Relaxed structures from a DFT study of the aqueous cleavage of the Si-H bond of Si(GeH3)3-H (a cluster model of SiGe) by F⁻; 3 further explicit waters

They can include metastable forms and fragments. Learned potentials proposed many of the starting structures.

The reactants' complex (1 F, 3 Ge, 16 H, 3 O and 1 Si atoms, charge -1, singlet), relaxed in B3LYP-D4 in a continuum of water:
24
pbc="F F F"
Ge -2.334 -0.865 0.489
Si -1.413 0.004 -1.538
Ge 0.303 1.622 -1.135
Ge -0.515 -1.781 -2.849
H -2.513 0.657 -2.303
F 1.399 0.118 2.321
O -0.614 1.51 3.156
O 1.785 -1.909 0.751
O 3.184 1.858 1.612
H -1.27 -1.618 1.307
H -2.902 0.274 1.365
H -3.488 -1.844 0.181
H 0.48 2.521 -2.379
H -0.029 2.527 0.068
H 1.649 0.922 -0.864
H 0.036 -1.264 -4.196
H -1.583 -2.855 -3.147
H 0.645 -2.461 -2.092
H -1.381 1.241 2.63
H 0.14 0.952 2.813
H 1.34 -1.717 -0.087
H 1.604 -1.117 1.331
H 2.985 2.038 0.681
H 2.494 1.187 1.882

The products' complex (1 F, 3 Ge, 16 H, 3 O and 1 Si atoms, charge -1, singlet), relaxed in B3LYP-D4 in a continuum of water:
24
pbc="F F F"
Ge 1.506 -1.31 -1.554
Si 0.034 -0.719 0.49
Ge 0.251 -2.975 1.298
Ge -1.794 -0.235 -0.995
H 0.926 2.222 -2.016
F -0.934 -0.253 1.902
O -2.214 2.202 1.953
O 1.133 0.505 0.968
O 0.249 3.122 0.965
H 1.343 -2.773 -2.087
H 3.059 -1.201 -1.349
H 1.292 -0.465 -2.857
H 1.737 -3.403 1.414
H -0.397 -3.267 2.678
H -0.392 -3.963 0.293
H -1.57 1.113 -1.729
H -3.203 -0.15 -0.349
H -1.883 -1.309 -2.11
H -1.897 1.278 1.993
H -1.431 2.671 1.588
H 1.949 0.535 0.448
H 1.397 2.816 -1.944
H 0.242 3.362 0.026
H 0.594 2.197 0.975

An intermediate (1 F, 3 Ge, 16 H, 3 O and 1 Si atoms, charge -1, singlet), relaxed in B3LYP-D4 in a continuum of water:
24
pbc="F F F"
Ge 2.424 2.398 1.307
Si 0.541 0.745 1.02
Ge 1.613 -0.294 -0.851
Ge -1.042 2.481 0.571
H 0.754 0.234 2.402
F -0.879 -0.566 0.929
O -1.629 -3.462 -1.705
O -0.328 -3.246 0.804
O -2.364 -0.844 -1.276
H 2.327 3.278 2.599
H 3.853 1.767 1.436
H 2.63 3.467 0.182
H 2.852 -1.106 -0.398
H 0.732 -1.253 -1.686
H 2.144 0.79 -1.822
H -0.653 3.21 -0.739
H -2.512 2.023 0.412
H -1.024 3.56 1.682
H -1.947 -2.528 -1.628
H -2.433 -4.003 -1.687
H -0.487 -2.286 0.922
H -0.753 -3.439 -0.059
H -1.821 -0.678 -0.469
H -1.997 -0.248 -1.947
